Relaxed surfaces of NiPtO3 (R-3)

Miller indices refer to the conventional cell with roughly a = 5.2 Å, c = 13.8 Å. A slab's termination, or an adsorbate's site, needn't be the most stable one. Unless it was free, the lattice is the bulk crystal's, which may come from another functional.

A (01-12) slab with O added as an adsorbate (8 Ni, 25 O and 8 Pt atoms, net moment 2 μB), relaxed in r2SCAN+U with the first 12 atoms held:
41
Lattice="5.1647 0 0 0 10.9361 0 0 0 20.2984" pbc="T T F"
O 1.884 0.498 5.943
O 1.886 5.965 5.945
O 0.902 3.236 5.962
O 0.901 8.705 5.962
Ni 0.168 1.282 6.346
Pt 2.612 4.166 6.271
Ni 0.168 6.752 6.344
Pt 2.61 9.637 6.275
O 3.702 2.536 6.893
O 4.224 5.236 6.949
O 3.699 8.005 6.893
O 4.223 10.706 6.948
Pt 0.043 3.632 7.704
Ni 2.629 6.491 7.739
Pt 0.042 9.093 7.706
Ni 2.61 1.029 7.767
O 0.823 1.856 8.22
O 0.825 7.308 8.224
O 1.741 4.584 8.27
O 1.711 10.069 8.288
O 3.447 6.323 9.495
O 3.409 0.944 9.646
O 4.381 3.649 9.577
O 4.345 9.072 9.568
Ni 2.568 4.455 10.011
Ni 2.52 9.821 10.049
Pt 5.157 1.871 10.095
Pt 5.121 7.276 10.092
O 0.968 0.231 10.812
O 1.531 2.918 10.831
O 0.95 5.669 10.813
O 1.457 8.359 10.919
Pt 2.609 1.261 11.431
Pt 2.549 6.724 11.516
Ni 5.007 9.634 11.463
Ni 5.089 4.176 11.697
O 3.285 4.931 11.762
O 4.264 7.659 11.836
O 4.33 2.193 11.862
O 3.301 10.411 11.851
O 0.561 4.354 13.303

A (01-12) slab with O added as an adsorbate (8 Ni, 25 O and 8 Pt atoms, net moment 2 μB), relaxed in r2SCAN+U with the first 12 atoms held:
41
Lattice="5.1647 0 0 0 10.9361 0 0 0 20.2984" pbc="T T F"
O 1.884 0.498 5.943
O 1.886 5.965 5.945
O 0.902 3.236 5.962
O 0.901 8.705 5.962
Ni 0.168 1.282 6.346
Pt 2.612 4.166 6.271
Ni 0.168 6.752 6.344
Pt 2.61 9.637 6.275
O 3.702 2.536 6.893
O 4.224 5.236 6.949
O 3.699 8.005 6.893
O 4.223 10.706 6.948
Ni 2.624 1.02 7.747
Pt 0.041 3.629 7.706
Ni 2.627 6.486 7.736
Pt 0.039 9.097 7.704
O 0.821 1.847 8.223
O 0.823 7.31 8.221
O 1.738 4.578 8.267
O 1.711 10.065 8.281
O 3.434 0.891 9.525
O 3.438 6.333 9.495
O 4.359 3.642 9.575
O 4.33 9.083 9.56
Ni 2.55 4.449 10.02
Ni 2.524 9.907 10.04
Pt 5.116 1.855 10.086
Pt 5.11 7.292 10.083
O 0.929 0.225 10.817
O 0.937 5.684 10.809
O 1.475 2.923 10.866
O 1.451 8.39 10.895
Ni 4.989 9.643 11.447
Pt 2.548 1.288 11.487
Pt 2.536 6.747 11.495
Ni 5.065 4.176 11.693
O 4.277 2.2 11.843
O 3.269 4.946 11.759
O 4.252 7.685 11.822
O 3.271 10.429 11.83
O 0.516 4.333 13.3

A (01-12) slab with O added as an adsorbate (8 Ni, 25 O and 8 Pt atoms, net moment 1.5 μB), relaxed in r2SCAN+U with the first 12 atoms held:
41
Lattice="5.1647 0 0 0 10.9361 0 0 0 20.2984" pbc="T T F"
O 1.884 0.498 5.943
O 1.886 5.965 5.945
O 0.902 3.236 5.962
O 0.901 8.705 5.962
Ni 0.168 1.282 6.346
Pt 2.612 4.166 6.271
Ni 0.168 6.752 6.344
Pt 2.61 9.637 6.275
O 3.702 2.536 6.893
O 4.224 5.236 6.949
O 3.699 8.005 6.893
O 4.223 10.706 6.948
Pt 0.051 3.612 7.691
Ni 2.647 6.526 7.735
Pt 0.048 9.096 7.702
Ni 2.618 1.012 7.767
O 1.85 4.494 8.11
O 0.828 1.836 8.212
O 0.845 7.309 8.211
O 1.731 10.065 8.272
O 3.411 0.911 9.647
O 4.415 3.602 9.567
O 3.42 6.369 9.6
O 4.384 9.059 9.588
Ni 2.614 4.322 9.969
Ni 2.554 9.813 10.04
Pt 0.008 1.823 10.092
Pt 0.017 7.271 10.078
O 1.02 5.624 10.717
O 0.986 0.189 10.827
O 1.543 2.867 10.816
O 1.536 8.306 10.863
Pt 2.626 1.218 11.448
Pt 2.638 6.651 11.406
Ni 5.03 9.603 11.478
Ni 5.147 4.138 11.684
O 3.351 4.866 11.763
O 4.358 2.148 11.866
O 4.346 7.606 11.85
O 3.317 10.369 11.862
O 0.692 4.394 13.242

A (01-12) slab with O added as an adsorbate (8 Ni, 25 O and 8 Pt atoms, net moment 2 μB), relaxed in r2SCAN+U with the first 12 atoms held:
41
Lattice="5.1647 0 0 0 10.9361 0 0 0 20.2984" pbc="T T F"
O 1.884 0.498 5.943
O 1.886 5.965 5.945
O 0.902 3.236 5.962
O 0.901 8.705 5.962
Ni 0.168 1.282 6.346
Pt 2.612 4.166 6.271
Ni 0.168 6.752 6.344
Pt 2.61 9.637 6.275
O 3.702 2.536 6.893
O 4.224 5.236 6.949
O 3.699 8.005 6.893
O 4.223 10.706 6.948
Pt 0.045 3.629 7.702
Pt 0.046 9.1 7.703
Ni 2.61 1.03 7.777
Ni 2.618 6.5 7.764
O 0.822 1.854 8.225
O 0.83 7.321 8.218
O 1.728 4.597 8.264
O 1.71 10.084 8.292
O 4.398 3.631 9.566
O 3.409 6.401 9.628
O 4.381 9.084 9.577
O 3.398 0.943 9.659
Ni 2.578 4.35 10.011
Ni 2.546 9.833 10.047
Pt 5.16 1.856 10.109
Pt 0.007 7.296 10.097
O 0.975 0.219 10.841
O 0.993 5.667 10.796
O 1.523 2.889 10.859
O 1.531 8.332 10.877
Pt 2.629 6.682 11.437
Pt 2.615 1.242 11.461
Ni 5.026 9.632 11.483
Ni 5.128 4.165 11.74
O 3.346 4.897 11.802
O 4.342 2.181 11.88
O 4.338 7.646 11.861
O 3.315 10.393 11.863
O 0.659 4.39 13.309

A (01-12) slab with O added as an adsorbate (8 Ni, 25 O and 8 Pt atoms, net moment 2 μB), relaxed in r2SCAN+U with the first 12 atoms held:
41
Lattice="5.1647 0 0 0 10.9361 0 0 0 20.2984" pbc="T T F"
O 1.884 0.498 5.943
O 1.886 5.965 5.945
O 0.902 3.236 5.962
O 0.901 8.705 5.962
Ni 0.168 1.282 6.346
Pt 2.612 4.166 6.271
Ni 0.168 6.752 6.344
Pt 2.61 9.637 6.275
O 3.702 2.536 6.893
O 4.224 5.236 6.949
O 3.699 8.005 6.893
O 4.223 10.706 6.948
Ni 2.651 1.045 7.735
Pt 0.052 3.61 7.692
Ni 2.655 6.509 7.729
Pt 0.052 9.079 7.689
O 1.855 4.49 8.099
O 1.85 9.963 8.106
O 0.846 1.828 8.204
O 0.851 7.295 8.198
O 3.422 0.883 9.613
O 4.422 3.58 9.581
O 3.43 6.344 9.595
O 4.396 9.033 9.573
Ni 2.618 4.301 9.966
Ni 2.59 9.785 9.993
Pt 0.022 1.798 10.072
Pt 0.027 7.246 10.064
O 1.019 0.144 10.745
O 1.028 5.603 10.711
O 1.553 2.839 10.801
O 1.554 8.292 10.825
Pt 2.641 1.187 11.412
Pt 2.647 6.633 11.398
Ni 5.056 9.578 11.45
Ni 5.144 4.115 11.672
O 3.352 4.849 11.766
O 4.361 7.582 11.839
O 3.336 10.337 11.814
O 4.368 2.112 11.853
O 0.69 4.358 13.234

A (01-12) slab (8 Ni, 24 O and 8 Pt atoms), relaxed in r2SCAN+U with the first 12 atoms held:
40
Lattice="5.1647 0 0 0 10.9361 0 0 0 20.2984" pbc="T T F"
O 1.884 0.498 5.943
O 1.886 5.965 5.945
O 0.902 3.236 5.962
O 0.901 8.705 5.962
Ni 0.168 1.282 6.346
Pt 2.612 4.166 6.271
Ni 0.168 6.752 6.344
Pt 2.61 9.637 6.275
O 3.702 2.536 6.893
O 4.224 5.236 6.949
O 3.699 8.005 6.893
O 4.223 10.706 6.948
Ni 2.653 1.043 7.733
Pt 0.054 3.61 7.689
Ni 2.653 6.509 7.733
Pt 0.052 9.079 7.689
O 1.851 4.494 8.104
O 1.849 9.964 8.105
O 0.848 1.827 8.201
O 0.848 7.295 8.2
O 3.424 0.874 9.61
O 4.393 3.568 9.569
O 3.425 6.341 9.609
O 4.393 9.036 9.569
Ni 2.591 4.319 9.988
Ni 2.591 9.788 9.99
Pt 0.024 1.785 10.068
Pt 0.024 7.253 10.067
O 1.021 0.148 10.745
O 1.021 5.616 10.743
O 1.547 2.843 10.819
O 1.547 8.311 10.818
Pt 2.645 1.186 11.411
Ni 5.058 4.113 11.446
Pt 2.645 6.654 11.409
Ni 5.058 9.58 11.447
O 4.367 2.124 11.849
O 3.338 4.868 11.815
O 4.367 7.593 11.848
O 3.338 10.336 11.817

A (01-12) slab with O2H added as an adsorbate (1 H, 8 Ni, 26 O and 8 Pt atoms, net moment 1 μB), relaxed in r2SCAN+U with the first 12 atoms held:
43
Lattice="5.1647 0 0 0 10.9361 0 0 0 20.2984" pbc="T T F"
O 1.884 0.498 5.943
O 1.886 5.965 5.945
O 0.902 3.236 5.962
O 0.901 8.705 5.962
Ni 0.168 1.282 6.346
Pt 2.612 4.166 6.271
Ni 0.168 6.752 6.344
Pt 2.61 9.637 6.275
O 3.702 2.536 6.893
O 4.224 5.236 6.949
O 3.699 8.005 6.893
O 4.223 10.706 6.948
Pt 0.044 3.633 7.707
Pt 0.039 9.096 7.704
Ni 2.63 1.022 7.751
Ni 2.616 6.487 7.771
O 0.833 1.853 8.227
O 0.807 7.312 8.238
O 1.688 4.633 8.286
O 1.706 10.074 8.284
O 3.478 0.863 9.507
O 4.375 3.629 9.6
O 3.44 6.315 9.556
O 4.337 9.081 9.562
Ni 2.555 4.435 10.011
Ni 2.549 9.917 10.034
Pt 5.145 1.827 10.093
Pt 5.103 7.297 10.108
O 0.952 0.212 10.839
O 1.51 2.909 10.901
O 0.942 5.703 10.884
O 1.46 8.409 10.883
Pt 2.572 1.269 11.524
Ni 5.097 4.113 11.52
Pt 2.504 6.832 11.547
Ni 5.003 9.643 11.46
O 4.312 2.191 11.868
O 3.344 5 11.911
O 4.256 7.739 11.852
O 3.301 10.424 11.862
H 2.904 4.581 12.663
O 0.339 4.259 13.532
O 1.488 4.276 13.963

A (01-12) slab with O2H added as an adsorbate (1 H, 8 Ni, 26 O and 8 Pt atoms, net moment 1 μB), relaxed in r2SCAN+U with the first 12 atoms held:
43
Lattice="5.1647 0 0 0 10.9361 0 0 0 20.2984" pbc="T T F"
O 1.884 0.498 5.943
O 1.886 5.965 5.945
O 0.902 3.236 5.962
O 0.901 8.705 5.962
Ni 0.168 1.282 6.346
Pt 2.612 4.166 6.271
Ni 0.168 6.752 6.344
Pt 2.61 9.637 6.275
O 3.702 2.536 6.893
O 4.224 5.236 6.949
O 3.699 8.005 6.893
O 4.223 10.706 6.948
Pt 0.04 3.634 7.71
Pt 0.037 9.099 7.701
Ni 2.623 1.026 7.755
Ni 2.622 6.48 7.764
O 0.817 7.316 8.233
O 0.824 1.855 8.25
O 1.694 4.619 8.299
O 1.696 10.082 8.285
O 3.474 0.858 9.503
O 3.454 6.327 9.53
O 4.368 3.633 9.584
O 4.331 9.088 9.558
Ni 2.531 9.913 10.033
Pt 5.124 1.842 10.105
Ni 2.554 4.429 10.053
Pt 5.118 7.308 10.091
O 0.966 5.723 10.849
O 0.933 0.225 10.864
O 1.485 2.901 10.917
O 1.456 8.414 10.886
Ni 4.981 9.649 11.449
Pt 2.559 1.273 11.537
Pt 2.542 6.806 11.523
Ni 5.083 4.205 11.551
O 4.233 2.175 11.839
O 4.256 7.719 11.833
O 3.285 5 11.909
O 3.255 10.415 11.87
H 3.587 4.801 13.219
O 0.224 4.358 13.523
O 4.231 4.628 14.097

A (01-12) slab with O2H added as an adsorbate (1 H, 8 Ni, 26 O and 8 Pt atoms, net moment 1 μB), relaxed in r2SCAN+U with the first 12 atoms held:
43
Lattice="5.1647 0 0 0 10.9361 0 0 0 20.2984" pbc="T T F"
O 1.884 0.498 5.943
O 1.886 5.965 5.945
O 0.902 3.236 5.962
O 0.901 8.705 5.962
Ni 0.168 1.282 6.346
Pt 2.612 4.166 6.271
Ni 0.168 6.752 6.344
Pt 2.61 9.637 6.275
O 3.702 2.536 6.893
O 4.224 5.236 6.949
O 3.699 8.005 6.893
O 4.223 10.706 6.948
Pt 0.049 3.616 7.71
Pt 0.044 9.091 7.691
Ni 2.658 1.048 7.751
Ni 2.63 6.486 7.765
O 1.831 9.975 8.119
O 0.816 7.315 8.213
O 0.838 1.833 8.25
O 1.755 4.547 8.262
O 3.504 0.838 9.505
O 4.41 3.605 9.591
O 3.414 6.374 9.619
O 4.368 9.067 9.583
Ni 2.597 4.323 9.991
Ni 2.582 9.871 10.007
Pt 5.16 1.822 10.12
Pt 5.146 7.283 10.057
O 0.999 5.642 10.614
O 0.992 0.19 10.819
O 1.523 8.335 10.825
O 1.519 2.875 10.929
Pt 2.535 6.614 11.432
Ni 5.03 9.623 11.446
Pt 2.607 1.237 11.546
Ni 5.148 4.292 11.599
O 3.31 4.839 11.757
O 4.274 2.136 11.858
O 4.335 7.547 11.889
O 3.287 10.375 11.853
H 0.284 6.916 12.705
O 1.158 6.429 13.057
O 0.74 5.108 13.22

A (01-12) slab with O2H added as an adsorbate (1 H, 8 Ni, 26 O and 8 Pt atoms, net moment 2.8 μB), relaxed in r2SCAN+U with the first 12 atoms held:
43
Lattice="5.1647 0 0 0 10.9361 0 0 0 20.2984" pbc="T T F"
O 1.884 0.498 5.943
O 1.886 5.965 5.945
O 0.902 3.236 5.962
O 0.901 8.705 5.962
Ni 0.168 1.282 6.346
Pt 2.612 4.166 6.271
Ni 0.168 6.752 6.344
Pt 2.61 9.637 6.275
O 3.702 2.536 6.893
O 4.224 5.236 6.949
O 3.699 8.005 6.893
O 4.223 10.706 6.948
Pt 0.048 3.62 7.708
Pt 0.038 9.108 7.702
Ni 2.628 1.021 7.772
Ni 2.624 6.494 7.767
O 0.812 7.327 8.218
O 0.826 1.849 8.259
O 1.756 4.558 8.253
O 1.696 10.09 8.291
O 3.49 0.865 9.529
O 4.403 3.62 9.589
O 3.402 6.39 9.617
O 4.352 9.087 9.587
Ni 2.59 4.334 9.988
Ni 2.536 9.878 10.048
Pt 5.149 1.84 10.133
Pt 5.133 7.3 10.061
O 0.985 5.653 10.612
O 0.963 0.223 10.89
O 1.512 2.89 10.937
O 1.503 8.339 10.854
Pt 2.519 6.621 11.435
Ni 4.999 9.642 11.462
Pt 2.596 1.256 11.571
Ni 5.137 4.304 11.599
O 3.301 4.849 11.753
O 4.262 2.163 11.868
O 4.321 7.556 11.893
O 3.274 10.4 11.901
H 0.26 6.934 12.689
O 1.138 6.443 13.05
O 0.72 5.125 13.219

A (01-12) slab with O2H added as an adsorbate (1 H, 8 Ni, 26 O and 8 Pt atoms, net moment 1 μB), relaxed in r2SCAN+U with the first 12 atoms held:
43
Lattice="5.1647 0 0 0 10.9361 0 0 0 20.2984" pbc="T T F"
O 1.884 0.498 5.943
O 1.886 5.965 5.945
O 0.902 3.236 5.962
O 0.901 8.705 5.962
Ni 0.168 1.282 6.346
Pt 2.612 4.166 6.271
Ni 0.168 6.752 6.344
Pt 2.61 9.637 6.275
O 3.702 2.536 6.893
O 4.224 5.236 6.949
O 3.699 8.005 6.893
O 4.223 10.706 6.948
Ni 2.665 1.05 7.749
Pt 0.052 3.62 7.706
Pt 0.042 9.094 7.694
Ni 2.627 6.479 7.781
O 1.836 9.972 8.119
O 0.85 1.835 8.235
O 1.737 4.566 8.273
O 0.795 7.319 8.262
O 3.524 0.837 9.497
O 4.417 3.596 9.583
O 3.4 6.387 9.629
O 4.383 9.082 9.597
Ni 2.613 4.309 9.991
Ni 2.604 9.881 10.014
Pt 0.023 1.82 10.1
Pt 5.135 7.293 10.078
O 0.959 5.646 10.669
O 1.053 0.21 10.79
O 1.535 2.877 10.917
O 1.516 8.34 10.862
Ni 5.088 9.707 11.417
Pt 2.647 1.262 11.54
Pt 2.494 6.57 11.469
Ni 5.142 4.215 11.573
O 3.307 4.813 11.803
O 4.328 2.154 11.858
O 4.256 7.573 11.94
O 3.345 10.396 11.853
H 4.759 7.099 12.623
O 1.477 6.395 13.213
O 0.843 5.253 13.325

A (01-12) slab with O2H added as an adsorbate (1 H, 8 Ni, 26 O and 8 Pt atoms, net moment 1 μB), relaxed in r2SCAN+U with the first 12 atoms held:
43
Lattice="5.1647 0 0 0 10.9361 0 0 0 20.2984" pbc="T T F"
O 1.884 0.498 5.943
O 1.886 5.965 5.945
O 0.902 3.236 5.962
O 0.901 8.705 5.962
Ni 0.168 1.282 6.346
Pt 2.612 4.166 6.271
Ni 0.168 6.752 6.344
Pt 2.61 9.637 6.275
O 3.702 2.536 6.893
O 4.224 5.236 6.949
O 3.699 8.005 6.893
O 4.223 10.706 6.948
Pt 0.044 3.633 7.707
Pt 0.039 9.096 7.704
Ni 2.63 1.023 7.752
Ni 2.616 6.487 7.774
O 0.832 1.852 8.227
O 0.808 7.312 8.238
O 1.687 4.635 8.286
O 1.704 10.075 8.285
O 3.48 0.862 9.508
O 4.372 3.627 9.601
O 3.441 6.31 9.564
O 4.339 9.08 9.563
Ni 2.557 4.435 10.012
Ni 2.552 9.914 10.033
Pt 5.146 1.825 10.094
Pt 5.106 7.297 10.107
O 0.955 0.211 10.84
O 1.516 2.904 10.893
O 0.947 5.703 10.875
O 1.463 8.407 10.88
Pt 2.577 1.266 11.524
Ni 5.101 4.114 11.508
Ni 5.006 9.64 11.459
Pt 2.507 6.831 11.551
O 4.314 2.198 11.869
O 3.348 4.996 11.95
O 4.26 7.738 11.855
O 3.307 10.423 11.866
H 2.892 4.556 12.677
O 0.68 4.338 13.421
O 0.032 3.901 14.362
